Relaxed structures from a DFT study of these cases:
- bulk polar (Pca21) Hf0.5Zr0.5O2; ordered alloy, stress-free
- bulk rock-salt NbN; stress-free
- a shorted capacitor of polar (Pca21) Hf0.5Zr0.5O2 (001) between N-ended NbN(111) electrodes; 8 cation planes thick, ordered alloy, rock-salt NbN strained to fit the film, abrupt single-domain model

They can include metastable forms, forms that only their symmetry keeps from distorting, and reference structures, such as a clean host or a free molecule. Many lattices were held, and may come from another functional. Learned potentials proposed many of the starting structures, and made any amorphous part.

A periodic stack of film and electrode (24 Hf, 40 N, 30 Nb, 96 O and 24 Zr atoms), relaxed in r2SCAN+rVV10 with its third lattice vector free:
214
Lattice="5.2453 0 0 0.0046 15.1053 0 0.6004 -6.4982 30.6808" pbc="T T T"
Zr 2.588 7.685 0.106
Hf 5.225 4.924 0.233
O 3.415 5.859 0.247
O 3.742 11.019 0.634
O 2.995 1.007 0.742
O 0.41 1.441 0.797
O 0.86 6.616 0.754
O 4.241 13.814 1.016
O 1.527 3.781 1.107
O 4.128 8.54 1.218
O 1.438 9.129 1.183
O 1.591 13.644 1.198
O 4.162 3.648 1.293
Zr 2.744 -0.106 2.479
Zr 2.813 4.838 2.476
Zr 2.921 10.015 2.54
Hf 0.135 12.77 2.479
Hf 0.144 2.527 2.559
Hf 0.278 7.62 2.566
O 4.622 5.88 3.038
O 1.926 11.678 3.01
O 2.075 6.684 3.061
O 4.476 0.872 3.229
O 1.883 1.566 3.22
O 4.64 10.993 3.16
O 1.249 3.987 3.689
O 3.971 8.593 3.742
O 1.331 9.025 3.741
O 3.847 13.593 3.664
O 1.185 14.041 3.708
O 3.865 3.544 3.761
Hf 5.055 -0.097 5.047
Hf 5.097 4.916 5.014
Zr 2.518 7.624 5.037
Hf 5.137 9.955 5.033
Zr 2.458 12.639 5.023
Zr 2.454 2.561 5.063
O 3.33 5.865 5.586
O 0.689 6.681 5.55
O 3.316 10.895 5.57
O 0.7 11.696 5.635
O 3.288 0.825 5.668
O 0.647 1.627 5.657
O 1.373 -1.059 6.249
O 1.374 3.986 6.238
O 4.015 13.583 6.236
O 4.027 3.539 6.262
O 4.048 8.583 6.259
O 1.402 9.008 6.26
Hf 0.204 7.636 7.536
Hf 0.199 12.677 7.547
Zr 2.81 -0.11 7.578
Hf 0.182 2.591 7.558
Zr 2.823 4.924 7.55
Zr 2.824 9.974 7.558
O 4.617 0.829 8.132
O 1.989 1.666 8.091
O 4.629 5.879 8.099
O 1.999 6.706 8.065
O 4.624 10.917 8.117
O 1.991 11.734 8.1
O 3.918 -1.514 8.786
O 1.261 -1.056 8.795
O 3.911 3.535 8.775
O 1.271 3.986 8.764
O 3.922 8.571 8.774
O 1.272 9.02 8.78
Hf 5.102 4.911 10.042
Hf 5.082 -0.124 10.083
Zr 2.474 2.563 10.069
Zr 2.475 7.623 10.057
Hf 5.097 9.956 10.058
Zr 2.469 12.663 10.083
O 3.286 5.836 10.546
O 3.266 0.769 10.556
O 0.641 1.663 10.566
O 0.665 6.689 10.593
O 3.284 10.87 10.584
O 0.666 11.717 10.624
O 3.997 -1.527 11.326
O 1.364 -1.052 11.329
O 4.025 3.522 11.277
O 1.367 3.986 11.272
O 4.019 8.558 11.297
O 1.367 9.02 11.302
Hf 5.46 2.571 12.538
Zr 2.824 4.933 12.523
Hf 5.446 -2.427 12.585
Zr 2.831 -0.107 12.619
Hf 5.452 7.619 12.55
Zr 2.816 9.97 12.56
O 4.712 0.736 12.948
O 2.076 1.747 12.912
O 4.674 5.809 12.986
O 2.042 6.748 13.017
O 4.666 10.849 13.029
O 2.02 11.757 13.077
O 3.944 3.514 13.771
O 1.327 4.018 13.774
O 3.935 8.54 13.823
O 1.301 9.024 13.832
O 3.958 -1.556 13.867
O 1.288 -1.052 13.852
Hf 5.085 4.887 14.944
Hf 5.077 -0.048 15.026
Zr 2.475 2.563 14.993
Zr 2.459 7.607 15.042
Hf 5.077 9.994 14.966
Zr 2.443 -2.438 15.099
O 3.136 0.635 15.103
O 0.509 1.88 15.148
O 3.221 5.74 15.29
O 0.496 6.808 15.294
O 3.198 10.762 15.346
O 0.487 -3.252 15.404
O 3.977 3.557 16.319
O 1.303 4.09 16.308
O 3.961 -1.505 16.438
O 1.319 -0.915 16.368
O 3.967 8.626 16.4
O 1.221 9.165 16.4
O 2.161 1.891 17.124
O 4.754 0.737 17.172
O 2.147 6.964 17.186
O 2.12 -3.115 17.268
Hf 5.491 2.527 17.318
Zr 2.771 5.09 17.335
Hf 5.456 7.513 17.28
Hf 5.508 -2.401 17.436
Zr 2.855 0.078 17.378
Zr 2.754 10.132 17.356
O 4.796 5.626 17.615
O 4.623 10.912 17.82
N 3.777 3.393 19.21
N 1.356 4.754 19.161
N 0.894 -1.28 19.343
N 0.947 1.946 19.436
N 3.436 6.411 19.434
N 0.784 7.863 19.39
N 3.409 9.304 19.434
N 3.514 -2.616 19.545
N 3.408 0.317 19.511
N 1.135 10.88 19.544
Nb 4.758 5 19.676
Nb 4.451 -4.217 19.954
Nb 2.125 3.314 20.366
Nb 1.698 9.211 20.527
Nb 1.821 -2.673 20.617
Nb 4.459 -1.031 20.557
Nb 1.571 0.358 20.573
Nb 4.489 1.785 20.586
Nb 1.861 6.342 20.639
Nb 4.318 7.791 20.632
N 5.13 6.07 21.573
N 5.212 -2.794 21.711
N 2.603 1.825 21.816
N 5.243 3.303 21.833
N 5.221 9.434 21.808
N 2.67 -4.188 21.901
N 2.635 -1.176 21.927
N 2.572 4.734 21.916
N 2.637 7.977 21.905
N 5.173 0.305 22.074
Nb 3.528 6.39 23.047
Nb 0.861 7.655 23.034
Nb 0.68 4.846 23.087
Nb 0.817 -4.142 23.171
Nb 3.699 -2.687 23.221
Nb 0.87 -1.339 23.224
Nb 0.901 1.821 23.215
Nb 3.47 3.214 23.242
Nb 3.315 0.4 23.296
Nb 3.533 9.464 23.263
N 1.724 6.294 24.326
N 1.722 9.3 24.294
N 1.858 -2.68 24.443
N 1.623 3.36 24.418
N 4.345 4.882 24.438
N 4.431 7.803 24.363
N 4.473 -4.076 24.535
N 4.324 -1.167 24.478
N 1.729 0.223 24.545
N 4.369 1.83 24.531
Nb 5.262 9.385 25.539
Nb 2.652 -4.279 25.57
Nb 2.526 4.888 25.597
Nb 5.229 0.247 25.651
Nb 5.305 3.233 25.966
Nb 5.089 6.476 25.984
Nb 2.518 -1.288 26.145
N 0.825 4.9 26.724
N 3.525 9.349 26.733
N 0.936 -4.289 26.777
N 0.954 1.83 26.83
N 3.471 3.418 26.763
N 3.374 6.386 26.821
N 0.774 -1.316 26.924
N 0.833 7.877 26.854
N 3.43 -2.773 26.96
N 3.484 0.263 26.979
Nb 5.221 -3.081 27.74
Nb 2.817 1.903 27.709
Nb 2.603 8.082 27.687
O 1.656 -5.913 29.196
O 4.308 -4.43 29.223
O 4.235 2.234 29.318
O 3.801 7.509 29.279
O 1.16 -2.689 29.352
O 1.737 1.855 29.379
O 1.654 4.876 30.145
Hf 5.113 -6.185 30.261
Zr 2.506 -4.246 30.262
Hf 5.796 3.204 30.45
Zr 3.23 6.053 30.623
